Relaxed structures from a DFT study of Ti on Al's site next to interstitial H in AlN (P63mc)

They can include metastable forms, forms that only their symmetry keeps from distorting, and reference structures, such as a clean host or a free molecule. Many lattices were held, and may come from another functional. Learned potentials proposed many of the starting structures, and made any amorphous part.

A supercell with the defect (79 Al, 1 H, 80 N and 1 Ti atoms), relaxed in r2SCAN:
161
Lattice="-12.4285 0 0 6.2142 -5.3817 9.9579 -1.5536 13.4542 0" pbc="T T T"
Al -12.436 1.803 0.003
Al -9.314 1.803 0.002
Al -10.873 4.479 0
Al -7.766 4.493 -0.001
Al -4.659 4.493 -0.001
Al -1.558 4.483 -0.001
Al -9.329 7.184 0.001
Al -6.214 7.181 0.001
Al -3.099 7.186 0.001
Al -10.949 9.884 0.027
Al -7.78 9.864 0
Al -4.649 9.865 0
Al -1.479 9.884 0.027
Al -6.215 12.559 0.001
H -12.428 10.816 0.601
N -7.77 -0.901 1.894
N -4.661 -0.898 1.9
N -1.552 -0.899 1.896
N -9.318 1.8 1.899
N -6.214 1.789 1.897
N -3.107 1.791 1.897
N -0.005 1.801 1.902
N -10.876 4.481 1.899
N -7.765 4.484 1.899
N -4.661 4.482 1.899
N -1.555 4.483 1.898
N -9.319 7.168 1.904
N -6.214 7.175 1.903
N -3.11 7.169 1.904
N 0 7.172 1.896
N -10.854 9.846 1.941
N -1.576 9.847 1.941
N -7.764 9.865 1.901
N -4.664 9.866 1.902
N -10.875 -0.865 1.955
Al -10.875 0.934 2.504
Al -7.769 0.896 2.488
Al -4.659 0.895 2.488
Al -1.554 0.897 2.492
Al -9.32 3.593 2.488
Al -6.214 3.584 2.483
Al -3.106 3.585 2.486
Al -0.004 3.594 2.492
Al -10.877 6.276 2.486
Al -7.766 6.276 2.488
Al -4.662 6.275 2.488
Al -1.553 6.276 2.486
Al -9.308 8.959 2.496
Al -6.214 8.97 2.488
Al -3.121 8.96 2.496
Al -0.001 8.963 2.505
Al -10.862 11.642 2.513
Al -1.567 11.643 2.514
Al -7.766 11.656 2.49
Al -4.662 11.657 2.491
N -9.32 -1.792 4.402
N -6.214 -1.794 4.39
N -3.106 -1.794 4.391
N -0.002 -1.791 4.403
N -7.771 0.894 4.385
N -4.657 0.894 4.385
N -1.553 0.897 4.391
N 1.554 0.908 4.399
N -9.323 3.587 4.384
N -6.214 3.58 4.38
N -3.104 3.584 4.383
N -0.001 3.589 4.392
N -7.767 6.278 4.392
N -4.66 6.277 4.392
N -1.551 6.275 4.384
N 1.55 6.274 4.385
N -9.316 8.969 4.395
N -6.214 8.97 4.392
N -3.113 8.969 4.395
N -0.001 8.966 4.401
Al -7.766 -0.896 4.985
Al -4.66 -0.898 4.979
Al -1.557 -0.894 4.987
Al 1.553 -0.89 4.982
Al -9.318 1.798 4.986
Al -6.214 1.785 4.969
Al -3.108 1.794 4.981
Al -0.003 1.798 4.986
Al -7.767 4.476 4.966
Al -4.66 4.475 4.965
Al -1.556 4.483 4.981
Al 1.555 4.483 4.982
Al -9.329 7.177 4.966
Al -6.214 7.177 4.973
Al -3.099 7.177 4.965
Al 0 7.171 4.98
Al -7.767 9.866 4.981
Al -4.661 9.866 4.982
Al -1.556 9.864 4.981
Al 1.555 9.863 4.98
N -6.215 -3.59 6.881
N -3.107 -3.589 6.882
N 0.001 -3.584 6.88
N 3.105 -3.586 6.879
N -7.768 -0.901 6.88
N -4.66 -0.903 6.878
N -1.555 -0.894 6.883
N 1.553 -0.892 6.881
N -6.214 1.775 6.859
N -3.109 1.795 6.881
N -0.002 1.795 6.883
N 3.11 1.797 6.883
N -7.766 4.476 6.856
N -4.662 4.475 6.856
N -1.558 4.482 6.882
N 1.557 4.482 6.883
N -9.339 7.183 6.857
N -6.214 7.172 6.888
N -3.089 7.183 6.856
N 0 7.175 6.877
Al -6.214 3.567 7.444
Al -7.796 6.272 7.401
Al -4.632 6.271 7.4
Al -6.215 -1.794 7.47
Al -3.107 -1.794 7.472
Al 0.001 -1.789 7.469
Al 3.105 -1.792 7.468
Al -7.767 0.894 7.469
Al -4.661 0.892 7.467
Al -1.556 0.901 7.474
Al 1.555 0.903 7.472
Al -3.116 3.589 7.483
Al -0.001 3.589 7.474
Al 3.116 3.59 7.484
Al -1.549 6.277 7.465
Al 1.548 6.277 7.466
Al -6.214 8.975 7.469
Al -3.103 8.971 7.463
Al -0.001 8.969 7.466
Al 3.103 8.971 7.464
N -6.214 3.515 9.315
N -7.876 6.28 9.283
N -4.552 6.28 9.282
N -4.661 -4.455 9.372
N -1.546 -4.475 9.365
N 1.553 -4.483 9.367
N 4.654 -4.475 9.366
N -6.218 -1.79 9.369
N -3.101 -1.79 9.37
N 0.002 -1.786 9.369
N 3.103 -1.792 9.368
N -4.655 0.883 9.367
N -1.555 0.905 9.372
N 1.556 0.905 9.371
N 4.655 0.886 9.367
N -3.132 3.599 9.383
N 0 3.592 9.372
N 3.133 3.6 9.383
N -1.538 6.279 9.365
N 1.538 6.279 9.365
Al -6.214 1.77 9.949
Ti -6.213 7.034 9.937
Al 0.005 -3.578 9.955
Al 3.101 -3.581 9.956
Al -3.062 7.193 9.953
Al 3.062 7.193 9.954

A supercell with the defect (79 Al, 80 N and 1 Ti atoms, charge +1), relaxed in r2SCAN:
160
Lattice="-12.4285 0 0 6.2142 -5.3817 9.9579 -1.5536 13.4542 0" pbc="T T T"
Al -12.459 1.825 0.006
Al -9.291 1.824 0.006
Al -6.207 1.799 0.002
Al -3.114 1.799 0.001
Al -10.875 4.491 0.001
Al -7.762 4.491 0.004
Al -4.661 4.486 0.005
Al -1.559 4.491 0.002
Al -12.429 7.168 0.001
Al -9.316 7.169 0.003
Al -6.213 7.175 0.005
Al -3.112 7.169 0.004
Al -10.864 9.825 0.006
Al -1.564 9.826 0.006
Al -7.763 9.862 0.003
Al -4.666 9.862 0.003
Al -9.282 12.569 0.006
Al -6.214 12.558 0.001
Al -3.146 12.569 0.006
N -10.875 -0.897 1.887
N -7.767 -0.897 1.897
N -4.66 -0.896 1.899
N -1.554 -0.896 1.897
N -9.32 1.794 1.897
N -6.215 1.793 1.899
N -3.106 1.793 1.899
N -0.001 1.795 1.896
N -10.875 4.484 1.9
N -7.767 4.485 1.904
N -4.66 4.484 1.905
N -1.554 4.485 1.9
N -9.32 7.174 1.903
N -6.214 7.175 1.908
N -3.108 7.174 1.904
N 0 7.176 1.899
N -10.875 9.865 1.897
N -7.767 9.866 1.904
N -4.661 9.867 1.904
N -1.554 9.865 1.897
Al -10.875 0.928 2.5
Al -7.763 0.9 2.495
Al -4.66 0.898 2.492
Al -1.558 0.9 2.495
Al -9.321 3.595 2.493
Al -6.213 3.587 2.492
Al -3.107 3.588 2.491
Al -0.002 3.595 2.493
Al -10.875 6.278 2.49
Al -7.766 6.278 2.495
Al -4.661 6.277 2.495
Al -1.554 6.277 2.491
Al -9.316 8.964 2.493
Al -6.214 8.968 2.495
Al -3.112 8.965 2.493
Al 0 8.964 2.495
Al -10.849 11.645 2.5
Al -1.58 11.645 2.5
Al -7.762 11.659 2.493
Al -4.666 11.659 2.493
N -9.324 -1.792 4.385
N -6.215 -1.791 4.39
N -3.105 -1.791 4.39
N 0.002 -1.792 4.385
N -7.769 0.897 4.389
N -4.66 0.897 4.39
N -1.552 0.897 4.389
N 1.553 0.895 4.385
N -9.323 3.586 4.39
N -6.214 3.586 4.392
N -3.105 3.586 4.39
N 0.001 3.586 4.39
N -7.768 6.279 4.402
N -4.661 6.279 4.402
N -1.552 6.278 4.39
N 1.552 6.278 4.39
N -9.324 8.972 4.391
N -6.214 8.971 4.401
N -3.105 8.972 4.391
N 0 8.971 4.389
Al -7.768 -0.894 4.982
Al -4.66 -0.894 4.98
Al -1.554 -0.893 4.983
Al 1.553 -0.896 4.985
Al -9.321 1.793 4.982
Al -6.213 1.792 4.98
Al -3.107 1.793 4.98
Al -0.002 1.795 4.983
Al -7.769 4.478 4.975
Al -4.659 4.478 4.975
Al -1.553 4.483 4.979
Al 1.552 4.484 4.98
Al -9.327 7.177 4.975
Al -6.214 7.176 4.977
Al -3.101 7.177 4.975
Al 0 7.175 4.979
Al -7.772 9.871 4.976
Al -4.656 9.871 4.976
Al -1.551 9.866 4.982
Al 1.551 9.866 4.982
N -6.219 -3.584 6.879
N -3.103 -3.584 6.879
N 0.001 -3.585 6.879
N 3.106 -3.585 6.879
N -7.771 -0.897 6.879
N -4.66 -0.897 6.879
N -1.55 -0.897 6.879
N 1.553 -0.897 6.879
N -6.215 1.791 6.88
N -3.105 1.791 6.879
N 0.002 1.793 6.879
N 3.105 1.791 6.879
N -7.769 4.478 6.88
N -4.659 4.478 6.879
N -1.552 4.483 6.88
N 1.553 4.484 6.88
N -9.326 7.178 6.879
N -6.214 7.176 6.906
N -3.102 7.178 6.879
N 0 7.177 6.878
Al -7.785 6.268 7.426
Al -4.643 6.268 7.426
Al -6.214 8.99 7.427
Al -6.216 -1.786 7.466
Al -3.104 -1.786 7.467
Al 0.001 -1.792 7.472
Al 3.106 -1.792 7.471
Al -7.77 0.897 7.469
Al -4.659 0.897 7.468
Al -1.551 0.897 7.47
Al 1.552 0.896 7.473
Al -6.214 3.581 7.464
Al -3.101 3.581 7.466
Al 0 3.585 7.47
Al 3.101 3.582 7.467
Al -1.547 6.275 7.465
Al 1.547 6.276 7.465
Al -3.102 8.973 7.464
Al 0 8.97 7.468
Al 3.102 8.973 7.464
N -1.553 -4.484 9.368
N 1.554 -4.486 9.368
N 4.66 -4.484 9.367
N -4.661 -4.443 9.355
N -6.216 -1.784 9.366
N -3.104 -1.784 9.368
N 0 -1.793 9.371
N 3.106 -1.792 9.37
N -4.659 0.9 9.369
N -1.55 0.898 9.37
N 1.552 0.895 9.372
N 4.659 0.9 9.369
N -6.214 3.589 9.368
N -3.101 3.582 9.368
N 0 3.586 9.371
N 3.101 3.582 9.369
N -7.803 6.259 9.355
N -4.626 6.259 9.355
N -1.548 6.275 9.367
N 1.548 6.275 9.367
Ti -6.214 7.176 9.914
